Relaxed structures from a DFT study of the asymmetric 90.0° tilt grain boundary about [110], (-1 1 0)/(0 0 -1) in CsCl-type NiAl

They can include metastable forms and reference structures, such as a clean host or a free molecule. Learned potentials proposed many of the starting structures, and made any amorphous part.

A form of the boundary (170 Al and 170 Ni atoms), relaxed in r2SCAN:
340
Lattice="4.05 0 -0.0005 0 20.1481 -0.0041 -0.0024 -2.6025 49.8025" pbc="T T T"
Al 3.037 -0.001 1.011
Ni 1.012 1.441 1.012
Al 3.037 2.884 1.019
Ni 1.012 4.323 1.02
Al 3.037 5.756 1.024
Ni 1.012 7.193 1.02
Al 3.037 8.634 1.015
Ni 1.012 10.073 1.014
Al 3.037 11.513 1.006
Ni 1.013 12.954 0.995
Al 3.037 14.391 1.002
Ni 1.012 15.828 1.002
Al 3.037 17.267 1.001
Ni 1.013 18.705 1.001
Al 1.012 -0.005 3.023
Ni 3.037 1.445 3.029
Al 1.012 2.884 3.037
Ni 3.037 4.326 3.048
Ni 3.037 7.187 3.042
Al 1.012 8.628 3.036
Ni 3.036 10.068 3.03
Al 1.012 11.518 3.02
Ni 3.037 12.96 3.019
Al 1.012 14.389 3.025
Ni 3.037 15.83 3.02
Al 1.012 17.269 3.025
Ni 3.037 18.697 3.02
Al 1.012 5.756 3.058
Al 3.036 -0.004 5.029
Ni 1.011 1.436 5.038
Ni 1.011 10.074 5.034
Al 3.036 11.514 5.029
Ni 1.012 15.83 5.038
Al 3.036 2.868 5.061
Ni 1.011 4.309 5.081
Al 3.036 5.757 5.089
Ni 1.011 7.203 5.08
Al 3.036 8.641 5.059
Ni 1.011 12.947 5.052
Al 3.036 14.386 5.051
Al 3.036 17.273 5.052
Ni 1.011 18.712 5.052
Al 1.01 14.371 7.032
Al 1.01 17.288 7.033
Al 1.01 0.023 7.061
Ni 3.035 1.39 7.064
Al 1.01 2.818 7.091
Ni 3.035 4.255 7.103
Al 1.01 5.755 7.094
Ni 3.034 7.255 7.105
Al 1.01 8.692 7.089
Ni 3.035 10.12 7.061
Al 1.01 11.486 7.06
Ni 3.035 12.889 7.085
Ni 3.034 15.829 7.079
Ni 3.035 18.77 7.088
Al 3.035 5.753 9.036
Ni 1.011 12.89 9.005
Ni 1.009 15.827 8.971
Ni 1.009 18.769 9.007
Al 3.034 2.732 9.074
Ni 1.01 4.219 9.079
Ni 1.01 7.29 9.076
Al 3.035 8.779 9.071
Al 3.035 14.314 9.062
Al 3.034 17.343 9.063
Ni 1.009 1.309 9.223
Ni 1.01 10.202 9.223
Al 3.034 -0.053 9.261
Al 3.035 11.563 9.258
Ni 3.034 15.827 10.844
Ni 3.034 4.185 10.863
Ni 3.035 7.323 10.858
Al 1.009 14.438 10.929
Al 1.01 17.217 10.926
Al 1.01 5.756 11.024
Al 1.009 2.878 11.191
Al 1.01 8.631 11.187
Al 1.009 -0.12 11.33
Ni 3.034 1.452 11.326
Ni 3.034 10.057 11.32
Al 1.01 11.627 11.329
Ni 3.033 13.456 11.887
Ni 3.034 18.194 11.887
Ni 3.035 5.756 12.58
Ni 1.011 1.628 13.246
Al 3.035 3.371 13.227
Al 3.033 8.137 13.22
Ni 1.008 9.875 13.242
Al 3.034 15.821 13.197
Al 3.034 -0.032 13.365
Al 3.034 11.532 13.366
Al 1.009 13.658 13.415
Al 1.009 17.986 13.414
Al 1.01 5.74 13.664
Ni 3.034 13.78 14.734
Ni 3.033 17.864 14.732
Ni 1.008 15.822 14.762
Ni 1.009 -0.27 14.924
Ni 1.011 3.665 14.891
Ni 1.007 7.826 14.882
Ni 1.008 11.765 14.925
Ni 3.037 1.728 14.962
Ni 3.034 5.746 14.995
Ni 3.032 9.768 14.959
Al 1.008 13.812 16.231
Al 3.033 15.822 16.178
Al 1.009 17.831 16.23
Al 3.034 -0.321 16.282
Al 1.011 1.708 16.28
Al 3.035 3.728 16.306
Al 1.009 5.748 16.349
Al 3.033 7.766 16.303
Al 1.007 9.783 16.277
Al 3.033 11.814 16.282
Ni 1.008 15.821 17.644
Ni 1.01 -0.319 17.717
Ni 3.036 1.708 17.729
Ni 1.01 3.713 17.745
Ni 3.034 5.748 17.729
Ni 1.008 7.782 17.747
Ni 3.033 9.785 17.728
Ni 1.007 11.811 17.717
Ni 3.033 13.838 17.672
Ni 3.033 17.802 17.674
Al 3.034 -0.326 19.146
Al 3.032 11.818 19.147
Al 1.008 13.825 19.131
Al 3.033 15.819 19.126
Al 1.008 17.815 19.13
Al 1.01 1.699 19.158
Al 3.035 3.727 19.168
Al 1.009 5.747 19.171
Al 3.033 7.768 19.169
Al 1.008 9.795 19.16
Ni 1.009 -0.319 20.568
Ni 3.035 1.705 20.572
Ni 1.01 3.722 20.594
Ni 3.034 5.747 20.589
Ni 1.008 7.77 20.597
Ni 3.033 9.789 20.578
Ni 1.007 11.812 20.572
Ni 3.033 13.821 20.592
Ni 1.008 15.82 20.578
Ni 3.034 17.818 20.588
Al 3.034 -0.305 22.018
Al 1.009 1.704 22.022
Al 3.034 3.723 22.027
Al 1.009 5.744 22.028
Al 3.033 7.768 22.029
Al 1.008 9.788 22.025
Al 3.032 11.798 22.022
Al 1.007 13.811 22.025
Al 3.033 15.82 22.026
Al 1.008 17.831 22.021
Ni 1.008 -0.304 23.464
Ni 3.034 1.709 23.468
Ni 1.009 3.725 23.469
Ni 3.033 5.744 23.468
Ni 1.009 7.763 23.463
Ni 3.032 9.781 23.472
Ni 1.008 11.796 23.468
Ni 3.033 13.808 23.475
Ni 1.007 15.823 23.466
Ni 3.033 17.834 23.467
Al 3.033 -0.3 24.899
Al 1.009 1.711 24.899
Al 3.034 3.726 24.898
Al 1.008 5.744 24.899
Al 3.033 7.76 24.9
Al 1.007 9.776 24.902
Al 3.032 11.791 24.903
Al 1.007 13.809 24.904
Al 3.032 15.825 24.903
Al 1.008 17.836 24.903
Ni 1.008 -0.299 26.335
Ni 3.034 1.713 26.336
Ni 1.008 3.728 26.327
Ni 3.033 5.74 26.334
Ni 1.009 7.754 26.33
Ni 3.032 9.772 26.339
Ni 1.008 11.791 26.334
Ni 3.032 13.811 26.333
Ni 1.007 15.827 26.334
Ni 3.032 17.839 26.338
Al 3.033 -0.296 27.78
Al 1.008 1.716 27.776
Al 3.034 3.725 27.777
Al 1.009 5.738 27.78
Al 3.033 7.747 27.777
Al 1.008 9.767 27.773
Al 3.032 11.792 27.774
Al 1.007 13.813 27.775
Al 3.032 15.831 27.78
Al 1.007 17.84 27.784
Ni 1.007 -0.283 29.214
Ni 3.033 1.716 29.224
Ni 1.008 3.715 29.21
Ni 3.034 5.724 29.23
Ni 1.008 7.747 29.224
Ni 3.033 9.766 29.205
Ni 1.007 11.789 29.213
Ni 3.031 13.813 29.208
Ni 1.006 15.83 29.23
Ni 3.032 17.854 29.234
Al 3.033 7.741 30.642
Al 1.008 9.768 30.633
Al 3.032 11.789 30.631
Al 1.006 13.808 30.634
Al 3.031 15.837 30.644
Al 3.033 -0.279 30.672
Al 1.008 1.717 30.676
Al 3.033 3.711 30.671
Al 1.009 5.717 30.655
Al 1.007 17.862 30.656
Ni 1.008 -0.267 32.128
Ni 1.008 3.697 32.13
Ni 3.034 5.724 32.085
Ni 1.008 7.751 32.074
Ni 3.033 9.753 32.055
Ni 1.007 11.787 32.073
Ni 3.031 13.823 32.057
Ni 1.005 15.827 32.073
Ni 3.031 17.854 32.085
Ni 3.033 1.715 32.158
Al 1.008 5.721 33.52
Al 3.033 7.753 33.525
Al 1.008 9.769 33.499
Al 3.032 11.787 33.453
Al 1.006 13.807 33.496
Al 3.03 15.827 33.522
Al 1.007 17.857 33.52
Al 3.032 -0.295 33.572
Al 1.008 1.714 33.624
Al 3.033 3.724 33.571
Ni 1.008 7.767 34.843
Ni 1.007 11.79 34.807
Ni 1.004 15.808 34.84
Ni 3.033 5.77 34.877
Ni 3.034 9.71 34.92
Ni 3.03 13.87 34.911
Ni 3.032 17.806 34.878
Ni 3.032 1.714 35.04
Ni 1.008 -0.328 35.07
Ni 1.007 3.755 35.068
Al 3.031 11.796 36.138
Al 3.032 -0.451 36.388
Al 3.032 3.877 36.387
Al 1.007 6.003 36.436
Al 1.007 17.567 36.437
Al 1.007 1.714 36.605
Ni 3.033 7.66 36.56
Al 1.008 9.399 36.582
Al 1.006 14.165 36.575
Ni 3.03 15.907 36.556
Ni 1.006 11.78 37.222
Ni 1.007 -0.659 37.915
Ni 1.008 4.08 37.915
Al 3.031 5.908 38.473
Ni 1.007 7.478 38.482
Ni 1.006 16.083 38.476
Al 3.032 17.656 38.472
Al 3.031 8.905 38.615
Al 3.032 14.658 38.611
Al 3.031 11.78 38.778
Al 3.031 0.318 38.876
Al 3.032 3.098 38.873
Ni 1.006 10.212 38.944
Ni 1.007 13.35 38.939
Ni 1.007 1.709 38.958
Al 1.006 5.972 40.544
Al 1.007 17.589 40.541
Ni 3.031 7.334 40.579
Ni 3.032 16.227 40.579
Al 1.007 0.193 40.739
Al 1.006 3.222 40.74
Al 1.006 8.757 40.731
Ni 3.031 10.245 40.726
Ni 3.031 13.317 40.723
Al 1.007 14.804 40.728
Ni 3.032 -1.233 40.795
Ni 3.032 1.709 40.831
Ni 3.03 4.646 40.797
Al 1.006 11.782 40.766
Ni 1.006 -1.234 42.714
Ni 1.007 1.706 42.723
Ni 1.006 4.647 42.717
Al 3.031 6.049 42.742
Ni 1.006 7.416 42.741
Al 3.031 8.843 42.713
Ni 1.007 10.28 42.697
Al 3.031 11.781 42.708
Ni 1.006 13.28 42.699
Al 3.031 14.718 42.711
Ni 1.006 16.146 42.738
Al 3.031 17.513 42.741
Al 3.031 0.248 42.769
Al 3.031 3.165 42.77
Al 1.005 0.262 44.75
Ni 3.03 4.589 44.75
Al 1.005 8.894 44.743
Ni 3.03 10.333 44.722
Al 1.005 11.779 44.713
Ni 3.03 13.226 44.721
Al 1.005 14.668 44.741
Ni 3.03 -1.176 44.75
Ni 3.029 1.706 44.764
Al 1.005 3.149 44.751
Al 1.005 6.021 44.773
Ni 3.03 7.461 44.768
Ni 3.03 16.099 44.764
Al 1.005 17.539 44.773
Al 3.029 11.779 46.744
Ni 1.004 -1.162 46.782
Al 3.029 0.266 46.777
Ni 1.004 1.706 46.782
Al 3.029 3.147 46.777
Ni 1.004 4.575 46.783
Al 3.029 6.018 46.782
Ni 1.005 7.468 46.772
Al 3.029 8.908 46.766
Ni 1.004 10.348 46.76
Ni 1.004 13.21 46.754
Al 3.029 14.651 46.765
Ni 1.004 16.091 46.773
Al 3.029 17.54 46.779
Ni 3.028 -1.169 48.801
Al 1.004 0.269 48.801
Ni 3.029 1.708 48.799
Al 1.004 3.145 48.8
Ni 3.028 4.581 48.807
Al 1.004 6.023 48.796
Ni 3.029 7.463 48.788
Al 1.004 8.901 48.787
Ni 3.029 10.343 48.782
Al 1.004 11.78 48.778
Ni 3.029 13.213 48.782
Al 1.004 14.652 48.783
Ni 3.029 16.095 48.79
Al 1.004 17.537 48.791

A form of the boundary (166 Al and 166 Ni atoms), relaxed in r2SCAN:
332
Lattice="4.05 0 -0.0005 0 20.1481 0.0044 -2.0252 -5.2077 48.5403" pbc="T T T"
Ni 1.013 -0.001 1
Al 3.037 1.444 1.014
Ni 1.013 2.89 1.006
Al 3.037 4.341 1.012
Ni 1.012 5.781 1.008
Al 3.037 7.215 1.015
Ni 1.012 8.656 1.01
Al 3.037 10.081 1.018
Ni 1.012 11.505 1.012
Al 3.037 12.933 1.014
Ni 1.012 14.358 1.016
Al 3.037 15.806 1.001
Ni 1.012 17.253 1.001
Al 3.037 18.699 1.008
Ni 3.037 -0.011 3.023
Al 1.012 1.436 3.03
Ni 3.037 2.886 3.02
Al 1.012 4.341 3.022
Ni 3.037 5.787 3.042
Al 1.012 7.225 3.025
Ni 3.037 8.667 3.032
Ni 3.037 14.366 3.029
Al 1.012 15.803 3.01
Ni 3.037 17.237 3.016
Al 1.012 18.687 3.018
Al 1.012 10.088 3.062
Ni 3.037 11.51 3.054
Al 1.012 12.937 3.055
Ni 1.011 -0.05 5.045
Al 3.036 1.432 5.025
Ni 1.012 2.915 5.039
Al 3.036 4.349 5.016
Al 3.036 7.244 5.038
Ni 1.011 14.414 5.048
Ni 1.01 17.191 5.021
Al 3.036 18.646 5.023
Ni 1.011 5.816 5.058
Ni 1.011 8.632 5.074
Al 3.036 10.079 5.093
Ni 1.011 11.527 5.111
Al 3.036 12.97 5.086
Al 3.036 15.797 5.077
Ni 3.036 -0.082 7.005
Al 1.011 1.45 6.988
Ni 3.035 2.944 7.007
Ni 3.036 5.822 6.986
Al 1.011 18.577 6.986
Al 1.011 4.42 7.052
Ni 3.036 8.568 7.135
Al 1.011 10.041 7.081
Ni 3.036 11.549 7.111
Al 1.01 13.025 7.068
Ni 3.035 17.186 7.121
Al 1.011 7.177 7.183
Ni 3.035 14.432 7.184
Al 1.01 15.81 7.174
Ni 1.01 -0.143 8.773
Ni 1.011 2.98 8.875
Ni 1.01 11.574 8.942
Al 3.036 1.429 8.983
Al 3.036 4.33 9.001
Al 3.034 10.11 9.076
Al 3.035 18.73 9.111
Al 3.034 7.179 9.225
Ni 1.009 8.63 9.17
Al 3.036 12.904 9.185
Ni 1.011 14.352 9.244
Ni 1.011 17.317 9.249
Al 3.036 15.838 9.277
Ni 1.01 5.567 9.766
Ni 1.01 1.291 10.548
Al 1.009 10.341 10.94
Al 1.01 -1.033 11.149
Ni 3.034 8.965 11.15
Ni 3.036 14.193 11.151
Ni 3.036 17.475 11.172
Al 1.009 3.527 11.311
Al 1.011 12.911 11.304
Al 1.01 15.789 11.301
Al 3.034 5.491 11.444
Al 1.009 7.467 11.37
Al 3.035 1.463 11.634
Ni 3.036 11.472 12.346
Ni 3.035 -0.65 12.825
Ni 1.009 5.435 12.841
Ni 3.035 3.504 12.932
Ni 1.009 9.309 12.944
Ni 3.033 15.784 12.919
Ni 1.008 17.569 12.93
Ni 1.01 1.436 12.978
Ni 3.033 7.375 12.976
Al 3.034 13.528 13.778
Al 1.01 11.543 13.937
Al 3.034 9.542 14.104
Al 1.009 15.495 14.174
Al 1.01 -0.581 14.275
Al 3.035 1.409 14.334
Al 1.009 3.451 14.309
Al 3.034 5.448 14.336
Al 1.009 7.408 14.32
Al 3.034 17.613 14.301
Ni 3.034 11.603 15.436
Ni 1.009 13.48 15.506
Ni 1.009 9.553 15.569
Ni 3.034 15.453 15.573
Ni 3.035 -0.589 15.74
Ni 1.009 1.421 15.709
Ni 3.034 3.454 15.734
Ni 3.034 7.497 15.702
Ni 1.01 17.541 15.696
Ni 1.01 5.44 15.758
Al 3.034 9.566 17.01
Al 1.009 11.531 16.98
Al 3.034 13.491 16.996
Al 1.009 15.483 17.036
Al 1.01 -0.601 17.139
Al 1.009 7.522 17.104
Al 3.035 17.5 17.098
Al 3.034 1.426 17.154
Al 1.009 3.435 17.16
Al 3.034 5.481 17.153
Ni 3.034 7.528 18.498
Ni 1.009 9.553 18.456
Ni 3.034 11.527 18.489
Ni 1.01 13.491 18.463
Ni 3.034 15.482 18.469
Ni 1.009 17.505 18.506
Ni 3.034 -0.611 18.551
Ni 1.009 1.417 18.564
Ni 3.034 3.453 18.564
Ni 1.009 5.482 18.557
Al 1.009 7.521 19.949
Al 3.034 9.522 19.936
Al 1.009 11.516 19.943
Al 3.034 13.51 19.942
Al 1.009 15.5 19.938
Al 1.009 -0.613 19.976
Al 3.034 1.419 19.986
Al 1.009 3.452 19.988
Al 3.034 5.492 19.976
Al 3.034 17.509 19.954
Ni 3.034 -0.606 21.407
Ni 1.009 1.424 21.417
Ni 3.035 3.453 21.41
Ni 1.009 5.484 21.399
Ni 3.034 7.506 21.393
Ni 1.009 9.512 21.403
Ni 3.034 11.51 21.409
Ni 1.009 13.514 21.404
Ni 3.034 15.515 21.405
Ni 1.009 17.517 21.392
Al 1.009 -0.599 22.83
Al 3.034 1.427 22.834
Al 1.009 3.453 22.832
Al 3.034 5.474 22.829
Al 1.009 7.489 22.83
Al 3.034 9.497 22.837
Al 1.009 11.508 22.842
Al 3.034 13.518 22.84
Al 1.009 15.526 22.837
Al 3.034 17.536 22.832
Ni 1.009 -2.599 24.271
Ni 3.035 -0.587 24.26
Ni 1.009 1.429 24.259
Ni 3.034 3.448 24.264
Ni 1.009 5.465 24.26
Ni 3.034 7.475 24.27
Ni 1.01 9.486 24.281
Ni 3.034 11.502 24.276
Ni 1.009 13.522 24.282
Ni 3.034 15.538 24.281
Al -1.016 -2.585 25.709
Al 1.009 -0.575 25.704
Al -1.016 1.433 25.701
Al 1.009 3.443 25.699
Al -1.016 5.454 25.704
Al 1.009 7.462 25.711
Al -1.015 9.477 25.712
Al 1.009 11.498 25.709
Al -1.016 13.524 25.707
Al 1.009 15.55 25.711
Ni 1.009 -2.566 27.15
Ni -1.016 -0.564 27.136
Ni 1.009 1.437 27.137
Ni -1.016 3.441 27.132
Ni 1.009 5.439 27.138
Ni -1.016 7.445 27.148
Ni 1.01 9.467 27.142
Ni -1.016 11.498 27.131
Ni 1.009 13.527 27.124
Ni -1.016 15.557 27.134
Al -1.016 -2.558 28.588
Al 1.009 -0.549 28.604
Al -1.016 1.441 28.599
Al 1.009 3.435 28.599
Al -1.016 5.429 28.605
Al 1.009 7.43 28.592
Al -1.016 9.459 28.566
Al 1.009 11.499 28.553
Al -1.016 13.532 28.555
Al 1.009 15.564 28.565
Ni 1.009 -2.554 30.035
Ni -1.015 7.423 30.043
Ni 1.009 9.468 29.985
Ni -1.016 11.498 29.977
Ni 1.009 13.534 29.978
Ni -1.016 15.562 29.99
Ni -1.016 -0.531 30.072
Ni 1.009 1.46 30.079
Ni -1.015 3.424 30.052
Ni 1.01 5.398 30.085
Al -1.016 -2.549 31.443
Al 1.01 7.429 31.438
Al -1.016 9.47 31.388
Al 1.009 11.516 31.381
Al -1.016 13.525 31.387
Al 1.009 15.552 31.402
Al 1.01 -0.532 31.505
Al -1.016 1.46 31.545
Al -1.015 5.385 31.531
Al 1.009 3.42 31.561
Ni 1.009 -2.59 32.845
Ni -1.015 7.454 32.839
Ni 1.009 9.511 32.783
Ni -1.016 11.497 32.807
Ni 1.009 13.53 32.832
Ni -1.016 15.54 32.802
Ni -1.015 -0.502 32.968
Ni 1.01 1.471 33.035
Ni 1.01 5.398 32.972
Ni -1.015 3.348 33.105
Al -1.015 -2.662 34.24
Al 1.01 7.543 34.221
Al -1.016 9.503 34.205
Al 1.009 11.5 34.232
Al -1.016 13.542 34.207
Al 1.008 15.532 34.266
Al 1.01 -0.544 34.367
Al -1.015 5.409 34.438
Al 1.009 3.408 34.604
Al -1.015 1.423 34.764
Ni 1.01 -2.618 35.611
Ni -1.015 -0.833 35.623
Ni 1.01 5.642 35.597
Ni -1.015 7.575 35.565
Ni -1.016 11.447 35.609
Ni 1.008 13.515 35.563
Ni 1.01 9.516 35.701
Ni -1.017 15.601 35.717
Ni -1.018 3.479 36.196
Al -1.016 13.488 36.907
Al -1.015 9.46 37.098
Al 1.009 -0.838 37.241
Al 1.008 2.04 37.238
Al 1.01 7.484 37.171
Al 1.009 11.424 37.23
Ni -1.018 -2.524 37.369
Ni -1.017 0.758 37.39
Ni -1.016 5.986 37.391
Al 1.008 15.984 37.393
Al 1.009 4.61 37.601
Ni 1.009 13.66 37.993
Ni 1.009 9.384 38.775
Ni 1.007 -2.366 39.292
Al -1.017 -0.887 39.264
Ni 1.008 0.599 39.297
Al -1.016 7.772 39.316
Al -1.017 -3.779 39.43
Al -1.017 2.047 39.357
Ni 1.009 6.321 39.371
Al -1.016 4.841 39.465
Al -1.017 10.621 39.54
Ni 1.009 3.377 39.599
Al -1.017 13.522 39.558
Ni 1.008 11.971 39.667
Ni 1.008 15.094 39.768
Ni -1.017 -2.235 41.42
Al 1.008 -0.859 41.367
Ni -1.016 0.519 41.357
Ni -1.017 3.402 41.43
Ni -1.017 6.383 41.407
Al 1.008 7.774 41.358
Al 1.008 1.926 41.473
Al 1.008 4.91 41.461
Al 1.008 10.531 41.489
Ni -1.017 12.007 41.534
Ni -1.018 15.033 41.537
Al 1.008 -3.626 41.555
Ni -1.017 9.129 41.555
Al 1.008 13.501 41.553
Ni 1.007 3.424 43.43
Al -1.018 4.872 43.448
Al -1.018 -3.695 43.518
Ni 1.008 -2.24 43.52
Al -1.017 -0.846 43.464
Ni 1.007 0.537 43.493
Al -1.018 1.981 43.456
Ni 1.007 6.319 43.467
Al -1.018 7.707 43.503
Ni 1.008 9.135 43.483
Al -1.018 10.602 43.526
Ni 1.007 12.036 43.502
Al -1.018 13.519 43.516
Ni 1.007 15.001 43.496
Al 1.007 -3.736 45.523
Ni -1.018 -2.286 45.525
Al 1.007 -0.852 45.532
Ni -1.018 0.585 45.512
Al 1.007 2.014 45.486
Ni -1.018 3.441 45.488
Al 1.007 4.863 45.479
Ni -1.018 6.284 45.509
Al 1.007 7.726 45.516
Ni -1.018 9.164 45.5
Al 1.007 10.61 45.519
Ni -1.018 12.065 45.521
Al 1.007 13.514 45.512
Ni -1.018 14.962 45.518
Al -1.019 -3.748 47.533
Ni 1.006 -2.302 47.54
Al -1.019 -0.855 47.54
Ni 1.007 0.593 47.526
Al -1.019 2.018 47.527
Ni 1.006 3.446 47.529
Al -1.019 4.87 47.523
Ni 1.006 6.295 47.531
Al -1.019 7.736 47.526
Ni 1.006 9.17 47.533
Al -1.019 10.61 47.529
Ni 1.006 12.061 47.535
Al -1.019 13.507 47.527
Ni 1.006 14.952 47.541
